Relaxed structures from a DFT study of the Al adatom on Al-terminated D022 Al3V(101)

They can include metastable forms and reference structures, such as a clean host or a free molecule. Learned potentials proposed many of the starting structures, and made any amorphous part.

The clean face (9 Al and 2 V atoms), relaxed in r2SCAN with the first 4 atoms held:
11
Lattice="3.7447 0 0 1.8724 4.526 0 0 0 24" pbc="T T F"
Al 3.745 0.448 6.5
Al 1.872 2.324 7.352
Al 3.745 4.199 8.205
V 3.745 1.549 9.057
Al 1.872 3.423 9.905
Al 1.872 0.778 10.769
Al 3.745 2.663 11.659
V 1.872 4.522 12.464
Al 1.872 1.867 13.319
Al 3.745 3.733 14.331
Al 3.745 1.104 15.019

A slab (72 Al and 16 V atoms), relaxed in r2SCAN with the first 32 atoms held:
88
Lattice="7.4895 -9.052 0 7.4895 9.052 0 0 0 24" pbc="T T F"
Al 7.489 -8.604 6.5
Al 5.617 -4.078 6.5
Al 9.362 -4.078 6.5
Al 3.745 0.448 6.5
Al 7.49 0.448 6.5
Al 11.234 0.448 6.5
Al 5.617 4.974 6.5
Al 9.362 4.974 6.5
Al 5.617 -6.728 7.352
Al 9.362 -6.728 7.352
Al 3.745 -2.202 7.352
Al 7.489 -2.202 7.352
Al 11.234 -2.202 7.352
Al 5.617 2.324 7.352
Al 9.362 2.324 7.352
Al 7.49 6.85 7.352
Al 7.49 -4.853 8.205
Al 1.872 -0.326 8.205
Al 5.617 -0.327 8.205
Al 9.362 -0.327 8.205
Al 13.107 -0.327 8.205
Al 3.745 4.199 8.205
Al 7.489 4.199 8.205
Al 11.234 4.199 8.205
V 7.49 -7.503 9.057
V 5.617 -2.977 9.057
V 9.362 -2.977 9.057
V 3.745 1.549 9.057
V 7.49 1.549 9.057
V 11.234 1.549 9.057
V 5.617 6.075 9.057
V 9.362 6.075 9.057
Al 5.617 -5.628 9.904
Al 9.362 -5.628 9.904
Al 3.745 -1.102 9.904
Al 7.49 -1.102 9.904
Al 11.234 -1.102 9.904
Al 5.617 3.424 9.904
Al 9.362 3.424 9.904
Al 7.49 7.95 9.904
Al 3.745 -3.748 10.768
Al 7.489 -3.748 10.768
Al 11.234 -3.748 10.768
Al 1.872 0.778 10.768
Al 5.617 0.778 10.768
Al 9.362 0.778 10.768
Al 13.107 0.778 10.768
Al 7.49 5.304 10.768
Al 7.49 -6.388 11.658
Al 1.872 -1.862 11.658
Al 5.617 -1.862 11.658
Al 9.362 -1.862 11.658
Al 13.107 -1.862 11.658
Al 3.745 2.664 11.658
Al 7.489 2.664 11.658
Al 11.234 2.664 11.658
V 5.617 -4.529 12.463
V 9.362 -4.529 12.463
V 3.745 -0.003 12.463
V 7.49 -0.003 12.463
V 11.234 -0.003 12.463
V 5.617 4.523 12.463
V 9.362 4.523 12.463
V 7.489 9.049 12.463
Al 3.745 -2.658 13.319
Al 7.49 -2.658 13.319
Al 11.234 -2.658 13.319
Al 1.872 1.868 13.319
Al 5.617 1.868 13.319
Al 9.362 1.868 13.319
Al 13.107 1.868 13.319
Al 7.489 6.394 13.319
Al 7.49 -5.318 14.33
Al 1.872 -0.792 14.33
Al 5.617 -0.792 14.33
Al 9.362 -0.792 14.33
Al 13.107 -0.792 14.33
Al 3.745 3.734 14.33
Al 7.49 3.734 14.33
Al 11.234 3.734 14.33
Al 7.489 -7.949 15.019
Al 5.617 -3.423 15.019
Al 9.362 -3.423 15.019
Al 3.745 1.103 15.019
Al 7.49 1.103 15.019
Al 11.234 1.103 15.019
Al 5.617 5.629 15.019
Al 9.362 5.629 15.019

A slab (73 Al and 16 V atoms), relaxed in r2SCAN with the first 32 atoms held:
89
Lattice="7.4895 -9.052 0 7.4895 9.052 0 0 0 24" pbc="T T F"
Al 7.489 -8.604 6.5
Al 5.617 -4.078 6.5
Al 9.362 -4.078 6.5
Al 3.745 0.448 6.5
Al 7.49 0.448 6.5
Al 11.234 0.448 6.5
Al 5.617 4.974 6.5
Al 9.362 4.974 6.5
Al 5.617 -6.728 7.352
Al 9.362 -6.728 7.352
Al 3.745 -2.202 7.352
Al 7.489 -2.202 7.352
Al 11.234 -2.202 7.352
Al 5.617 2.324 7.352
Al 9.362 2.324 7.352
Al 7.49 6.85 7.352
Al 7.49 -4.853 8.205
Al 1.872 -0.326 8.205
Al 5.617 -0.327 8.205
Al 9.362 -0.327 8.205
Al 13.107 -0.327 8.205
Al 3.745 4.199 8.205
Al 7.489 4.199 8.205
Al 11.234 4.199 8.205
V 7.49 -7.503 9.057
V 5.617 -2.977 9.057
V 9.362 -2.977 9.057
V 3.745 1.549 9.057
V 7.49 1.549 9.057
V 11.234 1.549 9.057
V 5.617 6.075 9.057
V 9.362 6.075 9.057
Al 5.617 -5.633 9.901
Al 9.353 -5.627 9.898
Al 3.736 -1.103 9.899
Al 7.498 -1.103 9.899
Al 11.234 -1.103 9.911
Al 5.617 3.43 9.897
Al 9.371 3.425 9.898
Al 7.489 7.949 9.911
Al 5.617 0.763 10.742
Al 3.75 -3.747 10.757
Al 7.484 -3.747 10.757
Al 11.23 -3.741 10.77
Al 1.867 0.775 10.769
Al 9.367 0.775 10.769
Al 13.106 0.77 10.777
Al 7.494 5.311 10.77
Al 5.617 -1.856 11.624
Al 3.734 2.659 11.617
Al 7.5 2.659 11.618
Al 7.484 -6.384 11.656
Al 1.871 -1.858 11.666
Al 9.363 -1.858 11.666
Al 13.106 -1.867 11.671
Al 11.24 2.668 11.656
V 5.617 -4.523 12.456
V 9.335 -4.516 12.463
V 0.005 -0.002 12.494
V 3.754 0.019 12.476
V 7.48 0.019 12.476
V 11.229 -0.002 12.494
V 5.617 4.518 12.453
V 9.388 4.536 12.462
Al 5.617 1.854 13.235
Al 3.774 -2.647 13.292
Al 7.46 -2.647 13.292
Al 1.859 1.87 13.317
Al 9.375 1.871 13.317
Al 13.106 1.866 13.322
Al 11.243 -2.644 13.355
Al 7.48 6.407 13.355
Al 3.645 3.796 14.197
Al 7.589 3.796 14.197
Al 7.455 -5.311 14.343
Al 1.861 -0.786 14.349
Al 5.617 -0.827 14.297
Al 9.373 -0.785 14.349
Al 11.269 3.742 14.344
Al 13.107 -0.778 14.385
Al 7.482 -7.929 15.045
Al 5.618 -3.414 15.046
Al 9.275 -3.376 15.012
Al 3.74 1.085 15.018
Al 7.494 1.085 15.018
Al 11.241 1.123 15.045
Al 9.448 5.676 15.012
Al 5.617 5.582 15.088
Al 5.617 2.991 15.762

A slab (73 Al and 16 V atoms), relaxed in r2SCAN with the first 32 atoms held:
89
Lattice="7.4895 -9.052 0 7.4895 9.052 0 0 0 24" pbc="T T F"
Al 7.489 -8.604 6.5
Al 5.617 -4.078 6.5
Al 9.362 -4.078 6.5
Al 3.745 0.448 6.5
Al 7.49 0.448 6.5
Al 11.234 0.448 6.5
Al 5.617 4.974 6.5
Al 9.362 4.974 6.5
Al 5.617 -6.728 7.352
Al 9.362 -6.728 7.352
Al 3.745 -2.202 7.352
Al 7.489 -2.202 7.352
Al 11.234 -2.202 7.352
Al 5.617 2.324 7.352
Al 9.362 2.324 7.352
Al 7.49 6.85 7.352
Al 7.49 -4.853 8.205
Al 1.872 -0.326 8.205
Al 5.617 -0.327 8.205
Al 9.362 -0.327 8.205
Al 13.107 -0.327 8.205
Al 3.745 4.199 8.205
Al 7.489 4.199 8.205
Al 11.234 4.199 8.205
V 7.49 -7.503 9.057
V 5.617 -2.977 9.057
V 9.362 -2.977 9.057
V 3.745 1.549 9.057
V 7.49 1.549 9.057
V 11.234 1.549 9.057
V 5.617 6.075 9.057
V 9.362 6.075 9.057
Al 5.617 -5.629 9.911
Al 9.353 -5.629 9.899
Al 3.745 -1.107 9.901
Al 7.481 -1.101 9.898
Al 11.234 -1.096 9.898
Al 5.626 3.423 9.899
Al 9.362 3.423 9.911
Al 7.498 7.951 9.898
Al 11.234 -3.763 10.742
Al 3.745 -3.757 10.776
Al 7.484 -3.751 10.769
Al 1.877 0.779 10.757
Al 5.612 0.779 10.757
Al 9.358 0.784 10.77
Al 13.11 0.784 10.77
Al 7.495 5.301 10.769
Al 9.351 -1.868 11.618
Al 13.117 -1.868 11.618
Al 3.745 2.669 11.624
Al 7.488 -6.385 11.666
Al 1.878 -1.859 11.656
Al 5.612 -1.859 11.656
Al 7.491 2.667 11.666
Al 11.234 2.658 11.671
V 5.622 -4.529 12.494
V 9.371 -4.508 12.476
V 0.026 0.009 12.463
V 3.745 0.002 12.456
V 7.464 0.009 12.463
V 11.234 -0.009 12.454
V 5.608 4.544 12.476
V 9.357 4.524 12.494
Al 11.234 -2.674 13.235
Al 3.745 -2.66 13.321
Al 7.476 -2.657 13.318
Al 1.902 1.878 13.292
Al 5.587 1.878 13.292
Al 7.503 6.395 13.318
Al 9.372 1.881 13.355
Al 13.097 1.881 13.355
Al 9.262 -0.732 14.198
Al 13.207 -0.732 14.198
Al 7.477 -5.311 14.349
Al 1.906 -0.785 14.343
Al 5.583 -0.785 14.343
Al 3.745 3.698 14.297
Al 7.502 3.741 14.349
Al 11.234 3.746 14.386
Al 7.577 -7.902 15.011
Al 5.607 -3.404 15.045
Al 9.358 -3.443 15.018
Al 3.745 1.111 15.047
Al 7.402 1.151 15.011
Al 5.621 5.609 15.018
Al 9.371 5.648 15.045
Al 11.234 1.055 15.088
Al 11.234 -1.536 15.763
